Relaxed structures from a DFT study of Ru on Ta's site at the stacking fault on (0001) in TaSi2 (P6222)

They can include metastable forms and reference structures, such as a clean host or a free molecule. Learned potentials proposed many of the starting structures, and made any amorphous part.

A guest at one site (RuSi96Ta47), relaxed in r2SCAN:
144
Lattice="9.5525 0 0 -4.7762 8.2727 0 -1.1941 2.0682 26.3505" pbc="T T T"
Si 1.135 0.656 1.038
Si 5.911 0.656 1.038
Ta -1.195 2.068 1.038
Ta 3.582 2.069 1.038
Si 1.253 3.481 1.038
Si 6.029 3.481 1.038
Si -1.253 4.792 1.038
Si 3.523 4.792 1.039
Ta -3.583 6.206 1.038
Ta 1.194 6.205 1.038
Si -1.135 7.618 1.038
Si 3.641 7.617 1.039
Si -0.001 1.31 3.227
Si 4.775 1.311 3.227
Si 2.387 2.825 3.227
Si 7.164 2.825 3.226
Ta -0.001 4.136 3.227
Ta 4.775 4.135 3.228
Si -2.389 5.447 3.226
Si 2.387 5.447 3.227
Si 0 6.961 3.227
Si 4.776 6.961 3.227
Ta -2.389 8.271 3.227
Ta 2.387 8.272 3.227
Si 3.64 0.655 5.416
Si 8.415 0.654 5.417
Ta 1.192 2.068 5.414
Ta 5.969 2.068 5.413
Si -1.253 3.48 5.416
Si 3.522 3.481 5.416
Si 1.251 4.791 5.416
Si 6.027 4.791 5.416
Ta -1.196 6.205 5.413
Ta 3.581 6.204 5.414
Si -3.642 7.617 5.417
Si 1.133 7.616 5.417
Si 1.136 0.66 7.603
Si 5.91 0.657 7.604
Ta -1.194 2.068 7.609
Ta 3.583 2.067 7.604
Si 1.249 3.473 7.606
Si 6.025 3.476 7.601
Si -1.252 4.795 7.601
Si 3.524 4.799 7.605
Ta 1.19 6.204 7.605
Ta 5.967 6.202 7.609
Si -1.137 7.614 7.605
Si 3.637 7.611 7.604
Si 0.001 1.289 9.79
Si 4.773 1.292 9.789
Si 7.16 2.847 9.789
Si 2.385 2.856 9.787
Ta 0.005 4.143 9.81
Ta 4.769 4.128 9.81
Si -2.387 5.423 9.787
Si 2.387 5.415 9.786
Si -0.001 6.979 9.789
Si 4.774 6.982 9.791
Ta -2.39 8.274 9.813
Ta 2.386 8.268 9.813
Ta 5.958 2.089 11.947
Ta -1.185 6.177 11.947
Ta 1.196 2.057 11.951
Si -1.198 3.345 11.989
Si 3.533 3.366 12.013
Si 1.242 4.9 12.012
Si 5.973 4.922 11.989
Ta 3.577 6.209 11.951
Si -3.588 7.487 11.989
Si 1.183 7.455 11.997
Si -1.184 9.085 11.996
Si 3.587 9.053 11.989
Si 2.385 1.333 14.222
Si 7.161 1.347 14.223
Si -0.027 2.747 14.226
Si 4.777 2.759 14.223
Ta -2.386 4.135 14.199
Ru 2.393 4.137 14.223
Si 0.001 5.511 14.222
Si 4.803 5.522 14.225
Si -2.384 6.924 14.223
Si 2.392 6.937 14.224
Ta -4.776 8.271 14.203
Ta 0.001 8.272 14.205
Si -1.21 3.38 16.446
Si 3.537 3.387 16.424
Si 1.243 4.889 16.424
Si 5.99 4.895 16.445
Si -3.602 7.521 16.444
Si 1.172 7.5 16.44
Si -1.168 9.049 16.439
Si 3.605 9.027 16.443
Ta 1.202 2.064 16.474
Ta 5.964 2.087 16.479
Ta -1.183 6.188 16.479
Ta 3.579 6.212 16.474
Si 2.457 2.727 18.638
Si 7.231 2.723 18.639
Ta 0.003 4.144 18.63
Ta 4.775 4.132 18.629
Si 2.324 5.549 18.637
Si -2.452 5.552 18.638
Si 0.069 6.859 18.638
Si 4.841 6.856 18.636
Ta -2.388 8.276 18.629
Ta 2.39 8.273 18.63
Si -4.838 9.693 18.636
Si -0.065 9.689 18.637
Si -0.053 2.726 20.819
Si 4.721 2.723 20.82
Ta -2.387 4.138 20.822
Ta 2.389 4.138 20.827
Si 0.058 5.553 20.821
Si 4.832 5.551 20.818
Si -2.442 6.861 20.821
Si 2.335 6.858 20.818
Ta -4.775 8.274 20.821
Ta 0.001 8.274 20.821
Si -2.332 9.691 20.818
Si 2.445 9.687 20.821
Ta 1.195 2.069 23.011
Ta 5.971 2.069 23.014
Si -1.194 3.381 23.01
Si 3.584 3.378 23.012
Si 1.193 4.897 23.012
Si 5.971 4.895 23.01
Ta -1.193 6.206 23.014
Ta 3.583 6.205 23.011
Si -3.581 7.517 23.01
Si 1.195 7.517 23.011
Si -1.193 9.031 23.011
Si 3.582 9.031 23.01
Si 2.447 2.724 25.2
Si 7.223 2.725 25.201
Ta 0 4.138 25.201
Ta 4.776 4.138 25.2
Si -2.446 5.55 25.201
Si 2.33 5.55 25.2
Si 0.059 6.862 25.2
Si 4.835 6.861 25.2
Ta -2.388 8.273 25.201
Ta 2.388 8.274 25.201
Si -4.834 9.686 25.2
Si -0.058 9.685 25.201

A guest at one site (RuSi96Ta47), relaxed in r2SCAN:
144
Lattice="9.5525 0 0 -4.7762 8.2727 0 -1.1941 2.0682 26.3505" pbc="T T T"
Si 1.136 0.655 1.043
Si 5.911 0.655 1.042
Ta -1.195 2.068 1.041
Ta 3.583 2.07 1.041
Si 1.252 3.481 1.043
Si 6.028 3.481 1.042
Si -1.252 4.792 1.043
Si 3.523 4.792 1.042
Ta -3.583 6.205 1.042
Ta 1.193 6.205 1.041
Si -1.136 7.619 1.042
Si 3.641 7.617 1.042
Si -0.001 1.309 3.23
Si 4.775 1.31 3.231
Si 2.389 2.826 3.23
Si 7.165 2.825 3.231
Ta -0.001 4.136 3.234
Ta 4.775 4.135 3.231
Si -2.391 5.447 3.231
Si 2.387 5.447 3.232
Si 0.001 6.963 3.231
Si 4.777 6.961 3.232
Ta -2.388 8.272 3.234
Ta 2.388 8.274 3.231
Si 3.639 0.66 5.423
Si 8.416 0.654 5.422
Ta 1.193 2.068 5.414
Ta 5.969 2.068 5.416
Si -1.252 3.476 5.423
Si 3.523 3.482 5.422
Si 1.251 4.789 5.423
Si 6.026 4.792 5.422
Ta -1.194 6.204 5.417
Ta 3.582 6.204 5.421
Si -3.64 7.619 5.423
Si 1.137 7.616 5.422
Si 1.134 0.661 7.604
Si 5.915 0.657 7.607
Ta -1.188 2.064 7.617
Ta 3.575 2.072 7.617
Si 1.253 3.472 7.606
Si 6.024 3.478 7.607
Si -1.257 4.786 7.6
Si 3.519 4.789 7.608
Ta -3.582 6.207 7.615
Ta 1.192 6.201 7.616
Si -1.134 7.622 7.6
Si 3.644 7.62 7.609
Si 0.044 1.303 9.813
Si 4.773 1.288 9.788
Si 2.344 2.83 9.815
Si 7.165 2.848 9.789
Ta 4.753 4.109 9.815
Ta -0.005 4.167 9.793
Si -2.391 5.434 9.788
Si 2.39 5.407 9.798
Si 0 6.972 9.789
Si 4.773 7 9.798
Ta -2.384 8.239 9.793
Ta 2.411 8.297 9.816
Ru 1.193 2.064 11.911
Ta 5.969 2.067 11.939
Ta -1.196 6.202 11.943
Ta 3.58 6.202 11.939
Si -1.188 3.358 11.969
Si 3.564 3.356 12
Si 1.197 4.949 11.983
Si 5.976 4.927 11.985
Si -3.586 7.457 11.983
Si 1.187 7.479 11.986
Si -1.203 9.049 11.969
Si 3.6 9.05 12
Si 2.363 1.367 14.192
Si 7.169 1.354 14.223
Si 0.025 2.767 14.192
Si 4.772 2.78 14.223
Ta -2.366 4.123 14.177
Ta 2.402 4.149 14.204
Si 0.007 5.481 14.214
Si 4.777 5.5 14.222
Si -2.396 6.927 14.213
Si 2.387 6.907 14.223
Ta -0.021 8.284 14.177
Ta 4.763 8.259 14.204
Si -1.207 3.37 16.432
Si 3.556 3.376 16.435
Si 1.219 4.906 16.439
Si 6.001 4.894 16.432
Si -3.605 7.505 16.44
Si 1.165 7.517 16.433
Si -1.179 9.042 16.431
Si 3.61 9.034 16.434
Ta 1.195 2.069 16.459
Ta 5.972 2.069 16.481
Ta -1.193 6.206 16.477
Ta 3.584 6.206 16.494
Si 2.453 2.726 18.632
Si 7.237 2.726 18.634
Ta -0.002 4.138 18.633
Ta 4.775 4.138 18.629
Si -2.454 5.548 18.635
Si 2.317 5.547 18.639
Si 0.068 6.862 18.635
Si 4.849 6.864 18.639
Ta -2.386 8.273 18.633
Ta 2.39 8.273 18.629
Si -4.839 9.686 18.632
Si -0.071 9.685 18.634
Si -0.053 2.721 20.822
Si 4.722 2.724 20.821
Ta -2.386 4.137 20.824
Ta 2.39 4.137 20.825
Si 0.058 5.551 20.822
Si 4.833 5.551 20.822
Si -2.443 6.859 20.822
Si 2.334 6.859 20.822
Ta -4.776 8.274 20.825
Ta -0.001 8.274 20.824
Si -2.333 9.691 20.822
Si 2.444 9.687 20.82
Ta 1.195 2.068 23.017
Ta 5.971 2.069 23.015
Si -1.193 3.38 23.013
Si 3.583 3.38 23.013
Si 1.194 4.894 23.014
Si 5.971 4.894 23.014
Ta -1.193 6.206 23.016
Ta 3.583 6.206 23.018
Si -3.582 7.517 23.014
Si 1.194 7.516 23.014
Si -1.194 9.032 23.013
Si 3.582 9.031 23.014
Si 2.447 2.725 25.203
Si 7.224 2.725 25.203
Ta -0.001 4.137 25.203
Ta 4.776 4.137 25.203
Si -2.446 5.548 25.203
Si 2.329 5.549 25.204
Si 0.059 6.861 25.203
Si 4.835 6.862 25.204
Ta -2.387 8.274 25.203
Ta 2.388 8.273 25.203
Si -4.835 9.686 25.204
Si -0.058 9.686 25.203

A guest at one site (RuSi96Ta47), relaxed in r2SCAN:
144
Lattice="9.5525 0 0 -4.7762 8.2727 0 -1.1941 2.0682 26.3505" pbc="T T T"
Si 1.133 0.657 1.041
Si 5.911 0.655 1.043
Ta -1.194 2.069 1.042
Ta 3.581 2.068 1.044
Si 1.252 3.481 1.042
Si 6.03 3.481 1.042
Si -1.253 4.792 1.042
Si 3.522 4.792 1.042
Ta -3.582 6.206 1.044
Ta 1.194 6.204 1.042
Si -1.134 7.616 1.041
Si 3.641 7.618 1.043
Si -0.002 1.311 3.231
Si 4.778 1.31 3.23
Si 2.39 2.823 3.232
Si 7.165 2.827 3.232
Ta -0.001 4.136 3.232
Ta 4.776 4.136 3.229
Si -2.391 5.448 3.232
Si 2.387 5.446 3.231
Si 0.001 6.961 3.232
Si 4.774 6.962 3.23
Ta -2.388 8.272 3.225
Ta 2.388 8.272 3.23
Si 3.643 0.655 5.41
Si 8.414 0.663 5.422
Ta 1.195 2.072 5.416
Ta 5.969 2.069 5.416
Si -1.26 3.477 5.42
Si 3.523 3.479 5.413
Si 1.259 4.794 5.42
Si 6.029 4.792 5.413
Ta -1.195 6.199 5.416
Ta 3.582 6.204 5.417
Si -3.644 7.617 5.41
Si 1.138 7.61 5.422
Si 1.144 0.664 7.6
Si 5.899 0.665 7.605
Ta 3.563 2.05 7.591
Ta 8.329 2.077 7.624
Si 1.26 3.479 7.605
Si 5.985 3.503 7.613
Si -1.262 4.792 7.605
Si 3.566 4.768 7.613
Ta -3.565 6.221 7.592
Ta 1.223 6.195 7.623
Si -1.144 7.607 7.6
Si 3.651 7.607 7.605
Si 0.001 1.287 9.788
Si 4.779 1.271 9.788
Si 2.407 2.835 9.772
Si 7.141 2.838 9.798
Ta -0.001 4.136 9.8
Ru 4.776 4.132 9.764
Si -2.409 5.435 9.771
Si 2.41 5.432 9.797
Si -0.003 6.984 9.789
Si 4.771 7.002 9.789
Ta -2.388 8.272 9.802
Ta 2.388 8.271 9.788
Ta 5.966 2.049 11.945
Ta 1.217 2.1 11.921
Ta -1.22 6.167 11.921
Ta 3.584 6.22 11.944
Si -1.213 3.342 11.987
Si 3.627 3.384 11.965
Si 1.213 4.928 11.987
Si 5.923 4.886 11.964
Si -3.592 7.456 11.975
Si 1.179 7.488 11.983
Si -1.184 9.087 11.975
Si 3.597 9.054 11.983
Si 2.395 1.357 14.207
Si 7.166 1.373 14.22
Si 0 2.776 14.217
Si 4.776 2.792 14.234
Ta 2.391 4.132 14.206
Ta 7.162 4.139 14.204
Si 0 5.496 14.217
Si 4.775 5.48 14.234
Si -2.393 6.912 14.208
Si 2.388 6.897 14.22
Ta 0.001 8.278 14.193
Ta 4.777 8.266 14.191
Si -1.216 3.372 16.436
Si 3.56 3.369 16.445
Si 1.219 4.903 16.436
Si 5.995 4.906 16.444
Si -3.605 7.509 16.44
Si 1.17 7.512 16.438
Si -1.17 9.037 16.439
Si 3.608 9.035 16.437
Ta 1.198 2.07 16.48
Ta 5.973 2.07 16.489
Ta -1.195 6.205 16.48
Ta 3.583 6.204 16.49
Si 2.455 2.725 18.641
Si 7.235 2.727 18.64
Ta 0 4.137 18.634
Ta 4.777 4.137 18.638
Si -2.453 5.55 18.641
Si 2.319 5.548 18.64
Si 0.068 6.864 18.638
Si 4.846 6.864 18.641
Ta -2.389 8.274 18.637
Ta 2.388 8.274 18.635
Si -4.842 9.683 18.638
Si -0.069 9.684 18.641
Si -0.055 2.722 20.825
Si 4.721 2.722 20.826
Ta -2.388 4.138 20.829
Ta 2.389 4.137 20.828
Si 0.057 5.553 20.824
Si 4.833 5.553 20.826
Si -2.444 6.859 20.826
Si 2.333 6.859 20.825
Ta -4.775 8.274 20.828
Ta 0.001 8.274 20.829
Si -2.332 9.689 20.825
Si 2.445 9.689 20.825
Ta 1.194 2.069 23.019
Ta 5.97 2.069 23.019
Si -1.193 3.38 23.015
Si 3.583 3.38 23.016
Si 1.194 4.895 23.015
Si 5.97 4.895 23.016
Ta -1.193 6.205 23.019
Ta 3.582 6.206 23.019
Si -3.582 7.516 23.015
Si 1.195 7.516 23.016
Si -1.194 9.031 23.016
Si 3.582 9.031 23.016
Si 2.447 2.726 25.206
Si 7.223 2.725 25.205
Ta -0.001 4.137 25.203
Ta 4.776 4.137 25.204
Si -2.447 5.549 25.205
Si 2.33 5.549 25.206
Si 0.058 6.861 25.205
Si 4.835 6.861 25.206
Ta -2.388 8.274 25.204
Ta 2.388 8.273 25.204
Si -4.835 9.685 25.206
Si -0.059 9.686 25.205

A guest at one site (RuSi96Ta47), relaxed in r2SCAN:
144
Lattice="9.5525 0 0 -4.7762 8.2727 0 -1.1941 2.0682 26.3505" pbc="T T T"
Si 1.115 0.644 1.039
Si 5.905 0.671 1.025
Ta -1.194 2.068 1.045
Ru 3.579 2.068 1.038
Si 1.258 3.467 1.025
Si 6.051 3.495 1.038
Si -1.25 4.794 1.039
Ta -3.582 6.206 1.032
Ta 1.194 6.205 1.039
Si 3.638 7.616 1.039
Si 3.533 4.779 1.052
Si -1.145 7.63 1.052
Si 0.007 1.312 3.222
Si 4.732 1.335 3.211
Si 2.431 2.803 3.212
Si 7.158 2.824 3.221
Ta 0.023 4.116 3.21
Ta 4.78 4.154 3.227
Si 2.389 5.444 3.226
Si -2.389 5.46 3.226
Si 4.776 6.948 3.225
Si -0.001 6.964 3.227
Ta -2.393 8.253 3.228
Ta 2.365 8.294 3.21
Si 3.637 0.654 5.414
Si 8.409 0.651 5.407
Ta 1.199 2.069 5.404
Ta 5.965 2.067 5.404
Si -1.246 3.484 5.407
Si 3.526 3.483 5.414
Si 1.254 4.783 5.41
Si 6.029 4.784 5.414
Ta -1.193 6.206 5.406
Ta 3.58 6.203 5.407
Si -3.643 7.624 5.415
Si 1.133 7.626 5.41
Si 1.132 0.661 7.596
Si 5.909 0.658 7.595
Ta 3.58 2.068 7.6
Ta 8.357 2.068 7.599
Si 1.253 3.477 7.595
Si 6.029 3.474 7.596
Si -1.254 4.794 7.595
Si 3.525 4.793 7.594
Ta 1.193 6.204 7.594
Ta 5.969 6.204 7.599
Si -1.138 7.615 7.594
Si 3.64 7.613 7.595
Si 0 1.286 9.779
Si 4.776 1.286 9.781
Si 2.385 2.849 9.782
Si 7.162 2.849 9.78
Ta -0.001 4.136 9.795
Ta 4.776 4.136 9.793
Si -2.387 5.423 9.779
Si 2.389 5.424 9.779
Si -0.003 6.984 9.78
Si 4.772 6.985 9.78
Ta -2.389 8.272 9.793
Ta 2.387 8.272 9.794
Ta 1.193 2.065 11.935
Ta 5.969 2.065 11.935
Ta -1.195 6.201 11.935
Ta 3.581 6.203 11.936
Si -1.205 3.341 11.987
Si 3.571 3.341 11.987
Si 1.205 4.928 11.987
Si 5.98 4.928 11.986
Si -3.593 7.478 11.986
Si 1.182 7.477 11.987
Si -1.184 9.063 11.987
Si 3.593 9.064 11.987
Si 2.389 1.353 14.224
Si 7.165 1.353 14.223
Si 0.001 2.781 14.223
Si 4.777 2.781 14.223
Ta -2.387 4.136 14.206
Ta 2.389 4.135 14.206
Si 0.001 5.488 14.222
Si 4.777 5.489 14.223
Si -2.388 6.917 14.223
Si 2.388 6.918 14.224
Ta -4.776 8.271 14.206
Ta 0 8.271 14.207
Si -1.216 3.371 16.445
Si 3.56 3.371 16.445
Si 1.219 4.903 16.444
Si 5.996 4.902 16.445
Si -3.604 7.508 16.445
Si 1.171 7.507 16.445
Si -1.169 9.04 16.444
Si 3.608 9.039 16.444
Ta 1.196 2.069 16.492
Ta 5.973 2.068 16.491
Ta -1.193 6.205 16.491
Ta 3.584 6.206 16.492
Si 2.458 2.727 18.644
Si 7.232 2.726 18.645
Ta 0 4.137 18.643
Ta 4.776 4.137 18.643
Si -2.455 5.549 18.645
Si 2.32 5.548 18.644
Si 0.069 6.864 18.645
Si 4.846 6.863 18.646
Ta -2.388 8.274 18.641
Ta 2.389 8.273 18.641
Si -4.844 9.684 18.645
Si -0.066 9.685 18.645
Si -0.054 2.72 20.829
Si 4.721 2.725 20.831
Ta -2.388 4.137 20.832
Ta 2.389 4.137 20.831
Si 0.058 5.55 20.832
Si 4.831 5.554 20.83
Si -2.444 6.859 20.83
Si 2.332 6.857 20.83
Ta -4.776 8.274 20.832
Ta 0 8.274 20.836
Si -2.33 9.69 20.83
Si 2.445 9.688 20.83
Ta 1.197 2.073 23.024
Ta 5.969 2.068 23.021
Si -1.189 3.375 23.014
Si 3.586 3.382 23.015
Si 1.192 4.893 23.015
Si 5.965 4.899 23.014
Ta -1.192 6.206 23.022
Ta 3.58 6.202 23.024
Si -3.577 7.521 23.022
Si 1.201 7.51 23.019
Si -1.2 9.038 23.019
Si 3.577 9.026 23.022
Si 7.211 2.73 25.203
Si 2.449 2.773 25.218
Ta -0.02 4.144 25.2
Ta 4.795 4.131 25.201
Si -2.436 5.544 25.204
Si 2.329 5.501 25.218
Si 0.06 6.859 25.202
Si 4.829 6.856 25.207
Ta 2.395 8.243 25.218
Ta -2.394 8.304 25.218
Si -4.829 9.692 25.207
Si -0.06 9.688 25.202

A guest at one site (RuSi96Ta47), relaxed in r2SCAN:
144
Lattice="9.5525 0 0 -4.7762 8.2727 0 -1.1941 2.0682 26.3505" pbc="T T T"
Si 1.147 0.661 1.038
Si 5.911 0.704 1.025
Ta -1.175 2.075 1.04
Ta 3.561 2.062 1.04
Si 6.028 3.434 1.025
Si 1.24 3.477 1.038
Si -1.254 4.79 1.039
Si 3.529 4.785 1.034
Ta 1.201 6.235 1.023
Ta 5.963 6.176 1.022
Si -1.135 7.62 1.039
Si 3.635 7.624 1.034
Si -0.006 1.307 3.227
Si 4.772 1.312 3.225
Si 2.394 2.83 3.227
Si 7.166 2.825 3.225
Ta -0.003 4.137 3.223
Ta 4.779 4.133 3.221
Si -2.396 5.442 3.222
Si 2.382 5.452 3.219
Si 0.007 6.967 3.221
Si 4.782 6.957 3.219
Ta -2.386 8.272 3.223
Ta 2.385 8.277 3.22
Si 3.64 0.658 5.408
Si 8.415 0.653 5.41
Ta 1.194 2.068 5.407
Ta 5.97 2.068 5.408
Si -1.254 3.479 5.408
Si 3.525 3.484 5.41
Si 1.252 4.792 5.409
Si 6.029 4.791 5.41
Ta -1.194 6.204 5.402
Ta 3.581 6.205 5.406
Si -3.642 7.617 5.409
Si 1.134 7.618 5.409
Si 1.134 0.658 7.596
Si 5.91 0.659 7.597
Ta 3.581 2.068 7.597
Ta 8.357 2.068 7.597
Si 1.251 3.478 7.597
Si 6.028 3.477 7.597
Si -1.253 4.796 7.596
Si 3.521 4.796 7.596
Ta 1.192 6.205 7.599
Ta 5.969 6.204 7.6
Si -1.137 7.613 7.596
Si 3.641 7.613 7.596
Si -0.001 1.287 9.781
Si 4.776 1.287 9.78
Si 2.387 2.849 9.782
Si 7.162 2.849 9.782
Ta 0 4.136 9.798
Ta 4.775 4.137 9.796
Si -2.388 5.422 9.781
Si 2.387 5.423 9.781
Si -0.002 6.986 9.782
Si 4.774 6.985 9.783
Ta -2.39 8.273 9.797
Ta 2.387 8.272 9.797
Ta 1.193 2.065 11.935
Ta 5.969 2.065 11.935
Ta -1.195 6.202 11.935
Ta 3.581 6.202 11.936
Si -1.207 3.341 11.989
Si 3.571 3.342 11.988
Si 1.205 4.927 11.99
Si 5.982 4.927 11.988
Si -3.593 7.478 11.988
Si 1.182 7.478 11.988
Si -1.182 9.064 11.988
Si 3.593 9.063 11.989
Si 2.391 1.351 14.224
Si 7.165 1.352 14.225
Si -0.001 2.782 14.224
Si 4.777 2.781 14.225
Ta -2.387 4.136 14.208
Ta 2.389 4.135 14.208
Si 0.001 5.488 14.224
Si 4.779 5.488 14.224
Si -2.389 6.919 14.225
Si 2.387 6.918 14.226
Ta -4.776 8.271 14.207
Ta 0 8.27 14.207
Si -1.217 3.37 16.447
Si 3.558 3.369 16.446
Si 1.22 4.903 16.446
Si 5.998 4.903 16.445
Si -3.605 7.508 16.447
Si 1.169 7.508 16.447
Si -1.167 9.038 16.446
Si 3.609 9.039 16.446
Ta 1.196 2.068 16.493
Ta 5.972 2.069 16.495
Ta -1.192 6.205 16.494
Ta 3.584 6.205 16.495
Si 2.458 2.726 18.646
Si 7.235 2.729 18.645
Ta 0 4.137 18.641
Ta 4.777 4.137 18.639
Si -2.456 5.547 18.646
Si 2.32 5.544 18.645
Si 0.069 6.863 18.646
Si 4.844 6.861 18.648
Ta -2.387 8.273 18.645
Ta 2.389 8.273 18.64
Si -4.842 9.684 18.646
Si -0.065 9.685 18.648
Si -0.049 2.719 20.832
Si 4.724 2.72 20.825
Ta 2.393 4.135 20.835
Ta 7.161 4.138 20.834
Si 0.049 5.555 20.832
Si 4.831 5.553 20.826
Si -2.444 6.85 20.829
Si 2.332 6.851 20.824
Ta -4.775 8.271 20.833
Ta -0.001 8.275 20.832
Si -2.329 9.697 20.829
Si 2.444 9.696 20.825
Ta 5.976 2.047 23.017
Ta 1.217 2.089 23.034
Si -1.202 3.381 23.02
Si 3.624 3.402 23.029
Si 1.202 4.894 23.02
Si 5.93 4.871 23.029
Ta -1.216 6.185 23.035
Ta 3.578 6.226 23.016
Si -3.583 7.514 23.015
Si 1.192 7.529 23.016
Si -1.192 9.033 23.015
Si 3.585 9.018 23.016
Si 2.454 2.741 25.216
Si 7.244 2.713 25.203
Ta 0 4.138 25.195
Ru 4.775 4.138 25.201
Si -2.453 5.534 25.216
Si 2.309 5.561 25.203
Si 4.825 6.848 25.189
Si 0.057 6.863 25.203
Ta -2.389 8.274 25.203
Ta 2.388 8.274 25.21
Si -4.832 9.684 25.203
Si -0.048 9.699 25.19
